Relaxed crystal structures

Cu4AlP2 (R-3m), relaxed in r2SCAN+rVV10:
{"group": "R-3m", "cell": {"a": 3.769, "c": 23.961}, "sites": [["Cu", "6c", 0, 0, 0.1986], ["Cu", "6c", 0, 0, 0.394], ["Al", "3a", 0, 0, 0], ["P", "6c", 0, 0, 0.1002]]}

Cu4AlP2 (Amm2), relaxed in r2SCAN+rVV10:
{"group": "Amm2", "cell": {"a": 3.704, "b": 3.747, "c": 14.824}, "sites": [["Al", "2a", 0, 0, 0], ["P", "2b", 0.5, 0, 0.0975], ["Cu", "2a", 0, 0, 0.1954], ["Cu", "2b", 0.5, 0, 0.6865], ["Cu", "2b", 0.5, 0, 0.3122], ["Cu", "2a", 0, 0, 0.808], ["P", "2a", 0, 0, 0.4033]]}

Cu4AlP2 (Pmm2), relaxed in r2SCAN+rVV10:
{"group": "Pmm2", "cell": {"a": 3.684, "b": 3.693, "c": 6.789}, "sites": [["Al", "1a", 0, 0, 0], ["Cu", "1d", 0.5, 0.5, 0.0083], ["Cu", "1a", 0, 0, 0.5334], ["Cu", "1d", 0.5, 0.5, 0.5386], ["P", "1b", 0, 0.5, 0.2814], ["P", "1c", 0.5, 0, 0.7648], ["Cu", "1c", 0.5, 0, 0.2724]]}

Cu4AlP2 (P3m1), relaxed in r2SCAN+rVV10:
{"group": "P3m1", "cell": {"a": 3.952, "c": 7.39}, "sites": [["P", "1a", 0, 0, 0], ["Al", "1b", "1/3", "2/3", 0.1264], ["P", "1b", "1/3", "2/3", 0.4369], ["Cu", "1c", "2/3", "1/3", 0.5075], ["Cu", "1a", 0, 0, 0.6646], ["Cu", "1b", "1/3", "2/3", 0.7422], ["Cu", "1c", "2/3", "1/3", 0.8671]]}

Cu4AlP2 (Amm2), relaxed in r2SCAN+rVV10:
{"group": "Amm2", "cell": {"a": 3.828, "b": 3.827, "c": 155.137}, "sites": [["P", "2a", 0, 0, 0], ["P", "2b", 0.5, 0, 0.5179], ["P", "2a", 0, 0, 0.0357], ["P", "2b", 0.5, 0, 0.5535], ["P", "2a", 0, 0, 0.0713], ["P", "2b", 0.5, 0, 0.5891], ["P", "2a", 0, 0, 0.1069], ["P", "2b", 0.5, 0, 0.6247], ["P", "2a", 0, 0, 0.1425], ["P", "2b", 0.5, 0, 0.6603], ["P", "2a", 0, 0, 0.1781], ["P", "2b", 0.5, 0, 0.6961], ["P", "2a", 0, 0, 0.2138], ["P", "2b", 0.5, 0, 0.7313], ["P", "2a", 0, 0, 0.2488], ["P", "2b", 0.5, 0, 0.7664], ["P", "2a", 0, 0, 0.284], ["P", "2b", 0.5, 0, 0.8015], ["P", "2a", 0, 0, 0.3191], ["P", "2b", 0.5, 0, 0.8366], ["P", "2a", 0, 0, 0.3542], ["P", "2b", 0.5, 0, 0.8719], ["Al", "2b", 0.5, 0, 0.0091], ["Al", "2a", 0, 0, 0.5268], ["Al", "2b", 0.5, 0, 0.0446], ["Al", "2a", 0, 0, 0.5624], ["Al", "2b", 0.5, 0, 0.0802], ["Al", "2a", 0, 0, 0.598], ["Al", "2b", 0.5, 0, 0.1158], ["Al", "2a", 0, 0, 0.6336], ["Al", "2b", 0.5, 0, 0.1514], ["Al", "2a", 0, 0, 0.6692], ["Al", "2b", 0.5, 0, 0.187], ["Cu", "2b", 0.5, 0, 0.2052], ["Cu", "2a", 0, 0, 0.7044], ["Cu", "2b", 0.5, 0, 0.2226], ["Cu", "2a", 0, 0, 0.7223], ["Cu", "2b", 0.5, 0, 0.2401], ["Cu", "2a", 0, 0, 0.7401], ["Cu", "2b", 0.5, 0, 0.2576], ["Cu", "2a", 0, 0, 0.7576], ["Cu", "2b", 0.5, 0, 0.2752], ["Cu", "2a", 0, 0, 0.7752], ["Cu", "2b", 0.5, 0, 0.2927], ["Cu", "2a", 0, 0, 0.7928], ["Cu", "2b", 0.5, 0, 0.3103], ["Cu", "2a", 0, 0, 0.8103], ["Cu", "2b", 0.5, 0, 0.3279], ["Cu", "2a", 0, 0, 0.8279], ["Cu", "2b", 0.5, 0, 0.3454], ["Cu", "2a", 0, 0, 0.8454], ["Cu", "2b", 0.5, 0, 0.363], ["Cu", "2a", 0, 0, 0.863], ["Cu", "2b", 0.5, 0, 0.3802], ["Cu", "2a", 0, 0, 0.8802], ["Cu", "2a", 0, 0, 0.3907], ["Cu", "2b", 0.5, 0, 0.8906], ["Cu", "2b", 0.5, 0, 0.4007], ["Cu", "2a", 0, 0, 0.9007], ["Cu", "2a", 0, 0, 0.4108], ["Cu", "2b", 0.5, 0, 0.9107], ["Cu", "2b", 0.5, 0, 0.4208], ["Cu", "2a", 0, 0, 0.9209], ["Cu", "2a", 0, 0, 0.4309], ["Cu", "2b", 0.5, 0, 0.9309], ["Cu", "2b", 0.5, 0, 0.441], ["Cu", "2a", 0, 0, 0.941], ["Cu", "2a", 0, 0, 0.4511], ["Cu", "2b", 0.5, 0, 0.9511], ["Cu", "2b", 0.5, 0, 0.4611], ["Cu", "2a", 0, 0, 0.9612], ["Cu", "2a", 0, 0, 0.4712], ["Cu", "2b", 0.5, 0, 0.9713], ["Cu", "2b", 0.5, 0, 0.4812], ["Cu", "2a", 0, 0, 0.9813], ["Cu", "2a", 0, 0, 0.4919], ["Cu", "2b", 0.5, 0, 0.9915]]}

Cu4AlP2 (Cm), relaxed in r2SCAN+rVV10:
{"group": "Cm", "cell": {"a": 6.772, "b": 3.904, "c": 86.391, "beta": 88.91}, "sites": [["P", "2a", 0, 0, 0], ["P", "2a", 0.3359, 0, 0.0377], ["P", "2a", 0.6591, 0, 0.074], ["P", "2a", 0.9835, 0, 0.1104], ["P", "2a", 0.3078, 0, 0.1467], ["P", "2a", 0.6321, 0, 0.1831], ["P", "2a", 0.9564, 0, 0.2195], ["P", "2a", 0.2807, 0, 0.2558], ["P", "2a", 0.605, 0, 0.2922], ["P", "2a", 0.9293, 0, 0.3286], ["P", "2a", 0.2536, 0, 0.365], ["P", "2a", 0.5776, 0, 0.4019], ["P", "2a", 0.9018, 0, 0.4402], ["P", "2a", 0.2263, 0, 0.4759], ["P", "2a", 0.551, 0, 0.5114], ["P", "2a", 0.8756, 0, 0.5472], ["P", "2a", 0.2001, 0, 0.583], ["P", "2a", 0.5247, 0, 0.6187], ["P", "2a", 0.8492, 0, 0.6544], ["P", "2a", 0.1737, 0, 0.6902], ["P", "2a", 0.4983, 0, 0.7259], ["P", "2a", 0.8233, 0, 0.7625], ["Al", "2a", 0.3215, 0, 0.0104], ["Al", "2a", 0.6669, 0, 0.0466], ["Al", "2a", 0.9901, 0, 0.0829], ["Al", "2a", 0.3145, 0, 0.1193], ["Al", "2a", 0.6388, 0, 0.1557], ["Al", "2a", 0.9631, 0, 0.192], ["Al", "2a", 0.2874, 0, 0.2284], ["Al", "2a", 0.6117, 0, 0.2648], ["Al", "2a", 0.936, 0, 0.3012], ["Al", "2a", 0.2603, 0, 0.3375], ["Al", "2a", 0.5846, 0, 0.3742], ["Cu", "2a", 0.2444, 0, 0.4018], ["Cu", "2a", 0.9083, 0, 0.4134], ["Cu", "2a", 0.233, 0, 0.4484], ["Cu", "2a", 0.5575, 0, 0.4842], ["Cu", "2a", 0.8821, 0, 0.5201], ["Cu", "2a", 0.2067, 0, 0.5558], ["Cu", "2a", 0.5313, 0, 0.5916], ["Cu", "2a", 0.8558, 0, 0.6273], ["Cu", "2a", 0.1803, 0, 0.663], ["Cu", "2a", 0.5048, 0, 0.6988], ["Cu", "2a", 0.8295, 0, 0.7347], ["Cu", "2a", 0.5708, 0, 0.4311], ["Cu", "2a", 0.8953, 0, 0.467], ["Cu", "2a", 0.2198, 0, 0.503], ["Cu", "2a", 0.5444, 0, 0.5387], ["Cu", "2a", 0.869, 0, 0.5742], ["Cu", "2a", 0.1936, 0, 0.6101], ["Cu", "2a", 0.5181, 0, 0.6459], ["Cu", "2a", 0.8426, 0, 0.6816], ["Cu", "2a", 0.1673, 0, 0.7174], ["Cu", "2a", 0.4924, 0, 0.7525], ["Cu", "2a", 0.1552, 0, 0.7701], ["Cu", "2a", 0.4862, 0, 0.7819], ["Cu", "2a", 0.8173, 0, 0.7908], ["Cu", "2a", 0.1482, 0, 0.8004], ["Cu", "2a", 0.4792, 0, 0.8103], ["Cu", "2a", 0.8106, 0, 0.8197], ["Cu", "2a", 0.1417, 0, 0.8294], ["Cu", "2a", 0.4725, 0, 0.8391], ["Cu", "2a", 0.8035, 0, 0.8486], ["Cu", "2a", 0.1344, 0, 0.8584], ["Cu", "2a", 0.4657, 0, 0.8679], ["Cu", "2a", 0.7966, 0, 0.8774], ["Cu", "2a", 0.1275, 0, 0.8873], ["Cu", "2a", 0.4587, 0, 0.8968], ["Cu", "2a", 0.7894, 0, 0.9063], ["Cu", "2a", 0.121, 0, 0.9161], ["Cu", "2a", 0.4519, 0, 0.9256], ["Cu", "2a", 0.7834, 0, 0.9352], ["Cu", "2a", 0.114, 0, 0.9448], ["Cu", "2a", 0.4433, 0, 0.9546], ["Cu", "2a", 0.775, 0, 0.9642], ["Cu", "2a", 0.1074, 0, 0.9734], ["Cu", "2a", 0.4474, 0, 0.9831]]}

Cu4AlP2 (Cm), relaxed in r2SCAN+rVV10:
{"group": "Cm", "cell": {"a": 6.752, "b": 3.981, "c": 8.09, "beta": 105.48}, "sites": [["Cu", "2a", 0, 0, 0], ["Cu", "2a", 0.0816, 0, 0.3065], ["Cu", "2a", 0.404, 0, 0.1672], ["Cu", "2a", 0.6266, 0, 0.8865], ["Al", "2a", 0.3141, 0, 0.5886], ["P", "2a", 0.2853, 0, 0.8745], ["P", "2a", 0.5913, 0, 0.4583]]}

Cu4AlP2 (P3m1), relaxed in r2SCAN+rVV10:
{"group": "P3m1", "cell": {"a": 3.947, "c": 23.037}, "sites": [["Cu", "1a", 0, 0, 0], ["Cu", "1a", 0, 0, 0.108], ["Cu", "1a", 0, 0, 0.2149], ["Cu", "1a", 0, 0, 0.3298], ["Cu", "1a", 0, 0, 0.4898], ["Cu", "1b", "1/3", "2/3", 0.0614], ["Cu", "1b", "1/3", "2/3", 0.1757], ["Cu", "1b", "1/3", "2/3", 0.2829], ["Cu", "1b", "1/3", "2/3", 0.3932], ["Cu", "1c", "2/3", "1/3", 0.1408], ["Cu", "1c", "2/3", "1/3", 0.2463], ["Cu", "1c", "2/3", "1/3", 0.4506], ["Al", "1b", "1/3", "2/3", 0.6007], ["Al", "1b", "1/3", "2/3", 0.8723], ["Al", "1c", "2/3", "1/3", 0.7362], ["P", "1a", 0, 0, 0.9028], ["P", "1b", "1/3", "2/3", 0.4956], ["P", "1b", "1/3", "2/3", 0.7678], ["P", "1c", "2/3", "1/3", 0.0388], ["P", "1c", "2/3", "1/3", 0.3483], ["P", "1c", "2/3", "1/3", 0.6316]]}
